Relaxed structures from a DFT study of Mo(NH3)(OH) adsorbed on Mo/N-terminated β-Mo2N(001)

They can include metastable forms and reference structures, such as a clean host or a free molecule. Learned potentials proposed many of the starting structures, and made any amorphous part.

A slab (H4Mo73N37O), relaxed in rev-vdW-DF2 with the first 72 atoms held:
115
Lattice="12.0037 0 0 -3.0009 9.0027 0 0 0 27.5" pbc="T T F"
Mo 1.511 1.5 6
Mo 7.512 1.5 6
Mo -1.49 4.501 6
Mo 4.511 4.501 6
Mo 1.51 7.502 6
Mo 7.512 7.502 6
N 0.01 0 6.094
N 6.012 0 6.094
N 3.011 3.001 6.094
N 9.013 3.001 6.094
N 0.01 6.002 6.094
N 6.012 6.002 6.094
Mo 4.511 1.5 6.189
Mo 10.513 1.5 6.189
Mo 1.511 4.501 6.189
Mo 7.512 4.501 6.189
Mo -1.49 7.502 6.189
Mo 4.511 7.502 6.189
Mo 3.011 0 7.997
Mo 9.013 0 7.997
Mo 0.01 3.001 7.997
Mo 6.012 3.001 7.997
Mo 3.011 6.002 7.997
Mo 9.013 6.002 7.997
N 1.511 1.5 8.091
N 7.512 1.5 8.091
N -1.49 4.501 8.091
N 4.511 4.501 8.091
N 1.51 7.502 8.091
N 7.512 7.502 8.091
Mo 0.01 0 8.185
Mo 6.012 0 8.185
Mo 3.011 3.001 8.185
Mo 9.013 3.001 8.185
Mo 0.01 6.002 8.185
Mo 6.012 6.002 8.185
Mo 4.511 1.5 9.993
Mo 10.513 1.5 9.993
Mo 1.511 4.501 9.993
Mo 7.512 4.501 9.993
Mo -1.49 7.502 9.993
Mo 4.511 7.502 9.993
N 3.011 0 10.088
N 9.013 0 10.088
N 0.01 3.001 10.088
N 6.012 3.001 10.088
N 3.011 6.002 10.088
N 9.013 6.002 10.088
Mo 1.511 1.5 10.182
Mo 7.512 1.5 10.182
Mo -1.49 4.501 10.182
Mo 4.511 4.501 10.182
Mo 1.51 7.502 10.182
Mo 7.512 7.502 10.182
Mo 0.01 0 11.99
Mo 6.012 0 11.99
Mo 3.011 3.001 11.99
Mo 9.013 3.001 11.99
Mo 0.01 6.002 11.99
Mo 6.012 6.002 11.99
N 4.511 1.5 12.084
N 10.513 1.5 12.084
N 1.511 4.501 12.084
N 7.512 4.501 12.084
N -1.49 7.502 12.084
N 4.511 7.502 12.084
Mo 3.011 0 12.178
Mo 9.013 0 12.178
Mo 0.01 3.001 12.178
Mo 6.012 3.001 12.178
Mo 3.011 6.002 12.178
Mo 9.013 6.002 12.178
N 6.002 6.008 14.026
N -2.97 8.992 14.042
N 6.004 0.008 14.058
N 3.023 3.005 14.069
N 8.998 3.006 14.077
N 0.018 5.996 14.058
Mo 7.459 7.531 14.059
Mo 1.519 1.511 14.166
Mo 7.475 1.538 14.164
Mo 10.554 1.493 14.208
Mo 4.527 4.525 14.175
Mo 10.491 4.493 14.168
Mo 1.495 7.505 14.163
Mo 4.491 7.489 14.25
Mo -1.398 7.586 14.213
Mo 4.5 1.482 14.27
Mo 1.532 4.508 14.264
Mo 7.485 4.491 14.293
Mo 0.026 0.078 16.039
Mo -0.022 3.03 15.998
Mo 2.988 5.993 15.999
Mo 9.063 6.16 15.996
Mo -0.003 8.992 16
Mo 6.003 8.974 15.955
Mo 9.032 2.72 16.108
Mo 3.008 2.975 16.069
Mo 6.04 2.983 16.061
Mo 6.054 5.886 16.132
Mo 0.008 5.962 16.057
Mo 3.012 8.938 16.051
N 7.493 7.593 16.196
N 1.514 1.528 16.34
N 4.474 4.487 16.314
N 10.449 4.474 16.296
N 1.473 7.481 16.335
N 7.44 1.389 16.358
Mo 8.059 4.664 17.455
O 6.367 5.633 18.251
H 5.636 5.1 18.619
H 9.951 5.107 19.43
N 8.942 4.948 19.507
H 8.52 5.782 19.93
H 8.79 4.152 20.135

A slab (H4Mo73N37O), relaxed in rev-vdW-DF2 with the first 72 atoms held:
115
Lattice="12.0037 0 0 -3.0009 9.0027 0 0 0 27.5" pbc="T T F"
Mo 1.511 1.5 6
Mo 7.512 1.5 6
Mo -1.49 4.501 6
Mo 4.511 4.501 6
Mo 1.51 7.502 6
Mo 7.512 7.502 6
N 0.01 0 6.094
N 6.012 0 6.094
N 3.011 3.001 6.094
N 9.013 3.001 6.094
N 0.01 6.002 6.094
N 6.012 6.002 6.094
Mo 4.511 1.5 6.189
Mo 10.513 1.5 6.189
Mo 1.511 4.501 6.189
Mo 7.512 4.501 6.189
Mo -1.49 7.502 6.189
Mo 4.511 7.502 6.189
Mo 3.011 0 7.997
Mo 9.013 0 7.997
Mo 0.01 3.001 7.997
Mo 6.012 3.001 7.997
Mo 3.011 6.002 7.997
Mo 9.013 6.002 7.997
N 1.511 1.5 8.091
N 7.512 1.5 8.091
N -1.49 4.501 8.091
N 4.511 4.501 8.091
N 1.51 7.502 8.091
N 7.512 7.502 8.091
Mo 0.01 0 8.185
Mo 6.012 0 8.185
Mo 3.011 3.001 8.185
Mo 9.013 3.001 8.185
Mo 0.01 6.002 8.185
Mo 6.012 6.002 8.185
Mo 4.511 1.5 9.993
Mo 10.513 1.5 9.993
Mo 1.511 4.501 9.993
Mo 7.512 4.501 9.993
Mo -1.49 7.502 9.993
Mo 4.511 7.502 9.993
N 3.011 0 10.088
N 9.013 0 10.088
N 0.01 3.001 10.088
N 6.012 3.001 10.088
N 3.011 6.002 10.088
N 9.013 6.002 10.088
Mo 1.511 1.5 10.182
Mo 7.512 1.5 10.182
Mo -1.49 4.501 10.182
Mo 4.511 4.501 10.182
Mo 1.51 7.502 10.182
Mo 7.512 7.502 10.182
Mo 0.01 0 11.99
Mo 6.012 0 11.99
Mo 3.011 3.001 11.99
Mo 9.013 3.001 11.99
Mo 0.01 6.002 11.99
Mo 6.012 6.002 11.99
N 4.511 1.5 12.084
N 10.513 1.5 12.084
N 1.511 4.501 12.084
N 7.512 4.501 12.084
N -1.49 7.502 12.084
N 4.511 7.502 12.084
Mo 3.011 0 12.178
Mo 9.013 0 12.178
Mo 0.01 3.001 12.178
Mo 6.012 3.001 12.178
Mo 3.011 6.002 12.178
Mo 9.013 6.002 12.178
N 3.016 3.005 14.023
N 6.032 5.989 14.046
N 3.023 8.998 14.046
N 0.02 0.003 14.066
Mo 7.54 1.466 14.104
N 9.015 2.994 14.052
Mo 4.476 4.527 14.073
N 0.006 6.006 14.063
Mo 1.542 1.501 14.176
Mo 4.454 1.458 14.236
Mo -1.5 4.501 14.166
Mo 7.587 4.562 14.231
Mo 1.509 7.525 14.161
Mo 7.537 7.485 14.162
Mo 10.505 1.485 14.267
Mo 1.524 4.508 14.263
Mo -1.513 7.482 14.262
Mo 4.512 7.489 14.251
Mo -0.003 2.994 15.982
Mo 3.029 6.022 15.975
Mo 6.026 6.045 16.044
Mo 9.015 5.976 15.999
Mo 6.027 8.985 15.991
Mo 3.068 0.049 16.053
Mo 5.882 0.003 16.102
Mo 3.018 2.954 16.106
Mo 9.054 3.016 16.059
Mo 0.022 5.979 16.053
Mo 8.984 9 16.064
N 7.589 1.455 16.219
Mo 5.948 2.939 16.166
N 4.502 4.565 16.205
N 1.471 1.491 16.32
N 1.481 7.452 16.335
N 7.546 7.477 16.349
N -1.476 4.508 16.355
Mo 5.063 1.769 17.908
O 3.289 2.739 18.23
H 7.642 1.349 18.531
H 2.554 2.185 18.563
N 6.852 1.4 19.197
H 6.838 0.522 19.724
H 7.052 2.169 19.849

A slab (H4Mo73N37O), relaxed in rev-vdW-DF2 with the first 72 atoms held:
115
Lattice="12.0037 0 0 -3.0009 9.0027 0 0 0 27.5" pbc="T T F"
Mo 1.511 1.5 6
Mo 7.512 1.5 6
Mo -1.49 4.501 6
Mo 4.511 4.501 6
Mo 1.51 7.502 6
Mo 7.512 7.502 6
N 0.01 0 6.094
N 6.012 0 6.094
N 3.011 3.001 6.094
N 9.013 3.001 6.094
N 0.01 6.002 6.094
N 6.012 6.002 6.094
Mo 4.511 1.5 6.189
Mo 10.513 1.5 6.189
Mo 1.511 4.501 6.189
Mo 7.512 4.501 6.189
Mo -1.49 7.502 6.189
Mo 4.511 7.502 6.189
Mo 3.011 0 7.997
Mo 9.013 0 7.997
Mo 0.01 3.001 7.997
Mo 6.012 3.001 7.997
Mo 3.011 6.002 7.997
Mo 9.013 6.002 7.997
N 1.511 1.5 8.091
N 7.512 1.5 8.091
N -1.49 4.501 8.091
N 4.511 4.501 8.091
N 1.51 7.502 8.091
N 7.512 7.502 8.091
Mo 0.01 0 8.185
Mo 6.012 0 8.185
Mo 3.011 3.001 8.185
Mo 9.013 3.001 8.185
Mo 0.01 6.002 8.185
Mo 6.012 6.002 8.185
Mo 4.511 1.5 9.993
Mo 10.513 1.5 9.993
Mo 1.511 4.501 9.993
Mo 7.512 4.501 9.993
Mo -1.49 7.502 9.993
Mo 4.511 7.502 9.993
N 3.011 0 10.088
N 9.013 0 10.088
N 0.01 3.001 10.088
N 6.012 3.001 10.088
N 3.011 6.002 10.088
N 9.013 6.002 10.088
Mo 1.511 1.5 10.182
Mo 7.512 1.5 10.182
Mo -1.49 4.501 10.182
Mo 4.511 4.501 10.182
Mo 1.51 7.502 10.182
Mo 7.512 7.502 10.182
Mo 0.01 0 11.99
Mo 6.012 0 11.99
Mo 3.011 3.001 11.99
Mo 9.013 3.001 11.99
Mo 0.01 6.002 11.99
Mo 6.012 6.002 11.99
N 4.511 1.5 12.084
N 10.513 1.5 12.084
N 1.511 4.501 12.084
N 7.512 4.501 12.084
N -1.49 7.502 12.084
N 4.511 7.502 12.084
Mo 3.011 0 12.178
Mo 9.013 0 12.178
Mo 0.01 3.001 12.178
Mo 6.012 3.001 12.178
Mo 3.011 6.002 12.178
Mo 9.013 6.002 12.178
N 3 3 14.05
N 0.007 0.001 14.054
N 6.014 0 14.058
Mo 1.511 1.513 14.149
Mo 7.538 1.464 14.11
N 9.016 3 14.051
Mo 4.494 4.494 14.146
N -0.008 6.026 14.051
N 6.022 5.985 14.052
Mo 1.498 4.531 14.237
Mo 7.562 4.545 14.241
Mo 10.498 4.514 14.157
Mo 1.514 7.522 14.158
Mo 4.523 7.491 14.243
Mo 7.523 7.494 14.16
Mo 4.488 1.493 14.27
Mo 10.509 1.495 14.255
Mo -1.532 7.472 14.257
Mo 11.972 -0.001 16.049
Mo -0.002 2.996 15.986
Mo 0.031 5.951 16.041
Mo 3.007 6.014 15.989
Mo 6.009 6.036 16.046
Mo 9.007 5.997 15.992
Mo 6.012 8.996 15.992
Mo 5.978 0.048 16.086
Mo 3.041 3 16.113
Mo 6.049 2.982 16.073
Mo 9.053 3.013 16.051
Mo -0.009 8.981 16.071
N 7.59 1.496 16.249
N 1.427 1.517 16.278
N -1.491 4.52 16.343
N 4.512 4.591 16.28
N 1.513 7.467 16.293
N 7.522 7.488 16.346
Mo 4.487 1.691 17.581
O 3.254 0.098 18.209
H 0.623 8.24 18.488
N 4.616 2.275 19.749
H 4.529 3.292 19.837
H 5.518 2.005 20.154
H 3.866 1.836 20.293

A slab (H4Mo73N37O), relaxed in rev-vdW-DF2 with the first 72 atoms held:
115
Lattice="12.0037 0 0 -3.0009 9.0027 0 0 0 27.5" pbc="T T F"
Mo 1.511 1.5 6
Mo 7.512 1.5 6
Mo -1.49 4.501 6
Mo 4.511 4.501 6
Mo 1.51 7.502 6
Mo 7.512 7.502 6
N 0.01 0 6.094
N 6.012 0 6.094
N 3.011 3.001 6.094
N 9.013 3.001 6.094
N 0.01 6.002 6.094
N 6.012 6.002 6.094
Mo 4.511 1.5 6.189
Mo 10.513 1.5 6.189
Mo 1.511 4.501 6.189
Mo 7.512 4.501 6.189
Mo -1.49 7.502 6.189
Mo 4.511 7.502 6.189
Mo 3.011 0 7.997
Mo 9.013 0 7.997
Mo 0.01 3.001 7.997
Mo 6.012 3.001 7.997
Mo 3.011 6.002 7.997
Mo 9.013 6.002 7.997
N 1.511 1.5 8.091
N 7.512 1.5 8.091
N -1.49 4.501 8.091
N 4.511 4.501 8.091
N 1.51 7.502 8.091
N 7.512 7.502 8.091
Mo 0.01 0 8.185
Mo 6.012 0 8.185
Mo 3.011 3.001 8.185
Mo 9.013 3.001 8.185
Mo 0.01 6.002 8.185
Mo 6.012 6.002 8.185
Mo 4.511 1.5 9.993
Mo 10.513 1.5 9.993
Mo 1.511 4.501 9.993
Mo 7.512 4.501 9.993
Mo -1.49 7.502 9.993
Mo 4.511 7.502 9.993
N 3.011 0 10.088
N 9.013 0 10.088
N 0.01 3.001 10.088
N 6.012 3.001 10.088
N 3.011 6.002 10.088
N 9.013 6.002 10.088
Mo 1.511 1.5 10.182
Mo 7.512 1.5 10.182
Mo -1.49 4.501 10.182
Mo 4.511 4.501 10.182
Mo 1.51 7.502 10.182
Mo 7.512 7.502 10.182
Mo 0.01 0 11.99
Mo 6.012 0 11.99
Mo 3.011 3.001 11.99
Mo 9.013 3.001 11.99
Mo 0.01 6.002 11.99
Mo 6.012 6.002 11.99
N 4.511 1.5 12.084
N 10.513 1.5 12.084
N 1.511 4.501 12.084
N 7.512 4.501 12.084
N -1.49 7.502 12.084
N 4.511 7.502 12.084
Mo 3.011 0 12.178
Mo 9.013 0 12.178
Mo 0.01 3.001 12.178
Mo 6.012 3.001 12.178
Mo 3.011 6.002 12.178
Mo 9.013 6.002 12.178
N 3.022 3.002 14.044
N -2.981 8.996 14.029
N 6.008 0.004 14.057
Mo 1.555 1.428 14.071
N 9.011 2.994 14.075
N 0.019 5.99 14.057
N 5.998 6.038 14.063
Mo 4.478 1.474 14.241
Mo 7.541 1.474 14.158
Mo 4.511 4.516 14.157
Mo 10.498 4.477 14.175
Mo 1.599 4.587 14.21
Mo 7.509 4.581 14.225
Mo 1.523 7.479 14.159
Mo 7.536 7.535 14.177
Mo 10.5 1.479 14.297
Mo -1.48 7.493 14.258
Mo 4.491 7.506 14.266
Mo 0.173 3.042 15.988
Mo 3.054 3.028 16.039
Mo 5.984 3.006 15.972
Mo 3.012 5.997 15.997
Mo 9.021 5.962 16.012
Mo 0.022 8.987 15.978
Mo 8.992 0.039 16.062
Mo 11.896 0.047 16.137
Mo 8.727 3.024 16.106
Mo -0.041 5.996 16.052
Mo 5.994 5.997 16.062
Mo 2.943 8.997 16.053
N 1.608 1.456 16.204
N 7.385 1.441 16.337
N 10.483 4.426 16.309
N 4.519 4.514 16.341
N 1.494 7.443 16.338
N 7.499 7.466 16.312
Mo 10.673 2.06 17.456
O 11.631 0.364 18.256
H 8.09 8.638 18.616
H -0.934 3.955 19.445
N 10.965 2.937 19.509
H -0.173 2.552 19.901
H 10.197 2.735 20.156

A slab (H4Mo73N37O), relaxed in rev-vdW-DF2 with the first 72 atoms held:
115
Lattice="12.0037 0 0 -3.0009 9.0027 0 0 0 27.5" pbc="T T F"
Mo 1.511 1.5 6
Mo 7.512 1.5 6
Mo -1.49 4.501 6
Mo 4.511 4.501 6
Mo 1.51 7.502 6
Mo 7.512 7.502 6
N 0.01 0 6.094
N 6.012 0 6.094
N 3.011 3.001 6.094
N 9.013 3.001 6.094
N 0.01 6.002 6.094
N 6.012 6.002 6.094
Mo 4.511 1.5 6.189
Mo 10.513 1.5 6.189
Mo 1.511 4.501 6.189
Mo 7.512 4.501 6.189
Mo -1.49 7.502 6.189
Mo 4.511 7.502 6.189
Mo 3.011 0 7.997
Mo 9.013 0 7.997
Mo 0.01 3.001 7.997
Mo 6.012 3.001 7.997
Mo 3.011 6.002 7.997
Mo 9.013 6.002 7.997
N 1.511 1.5 8.091
N 7.512 1.5 8.091
N -1.49 4.501 8.091
N 4.511 4.501 8.091
N 1.51 7.502 8.091
N 7.512 7.502 8.091
Mo 0.01 0 8.185
Mo 6.012 0 8.185
Mo 3.011 3.001 8.185
Mo 9.013 3.001 8.185
Mo 0.01 6.002 8.185
Mo 6.012 6.002 8.185
Mo 4.511 1.5 9.993
Mo 10.513 1.5 9.993
Mo 1.511 4.501 9.993
Mo 7.512 4.501 9.993
Mo -1.49 7.502 9.993
Mo 4.511 7.502 9.993
N 3.011 0 10.088
N 9.013 0 10.088
N 0.01 3.001 10.088
N 6.012 3.001 10.088
N 3.011 6.002 10.088
N 9.013 6.002 10.088
Mo 1.511 1.5 10.182
Mo 7.512 1.5 10.182
Mo -1.49 4.501 10.182
Mo 4.511 4.501 10.182
Mo 1.51 7.502 10.182
Mo 7.512 7.502 10.182
Mo 0.01 0 11.99
Mo 6.012 0 11.99
Mo 3.011 3.001 11.99
Mo 9.013 3.001 11.99
Mo 0.01 6.002 11.99
Mo 6.012 6.002 11.99
N 4.511 1.5 12.084
N 10.513 1.5 12.084
N 1.511 4.501 12.084
N 7.512 4.501 12.084
N -1.49 7.502 12.084
N 4.511 7.502 12.084
Mo 3.011 0 12.178
Mo 9.013 0 12.178
Mo 0.01 3.001 12.178
Mo 6.012 3.001 12.178
Mo 3.011 6.002 12.178
Mo 9.013 6.002 12.178
N 3.022 3.002 14.044
N -2.981 8.996 14.029
N 6.008 0.004 14.057
Mo 1.555 1.428 14.071
N 9.011 2.994 14.075
N 0.02 5.99 14.057
N 5.998 6.038 14.063
Mo 4.479 1.475 14.241
Mo 7.541 1.474 14.158
Mo 4.511 4.516 14.157
Mo 10.498 4.477 14.175
Mo 1.599 4.587 14.21
Mo 7.509 4.581 14.226
Mo 1.523 7.48 14.159
Mo 7.536 7.535 14.177
Mo 10.501 1.479 14.296
Mo -1.479 7.493 14.258
Mo 4.491 7.506 14.266
Mo 0.171 3.041 15.99
Mo 3.053 3.029 16.039
Mo 5.986 3.006 15.972
Mo 3.012 5.997 15.997
Mo 9.021 5.962 16.011
Mo 0.022 8.987 15.978
Mo 8.993 0.039 16.062
Mo 11.897 0.046 16.137
Mo 8.732 3.022 16.107
Mo -0.039 5.997 16.052
Mo 5.994 5.997 16.062
Mo 2.944 8.997 16.053
N 1.608 1.456 16.204
N 7.387 1.442 16.337
N 10.484 4.429 16.308
N 4.519 4.514 16.341
N 1.495 7.444 16.338
N 7.498 7.466 16.311
Mo 10.675 2.056 17.461
O 11.632 0.357 18.257
H 8.089 8.629 18.612
N 10.983 2.912 19.521
H -0.829 3.917 19.464
H -0.201 2.454 19.933
H 10.182 2.774 20.146
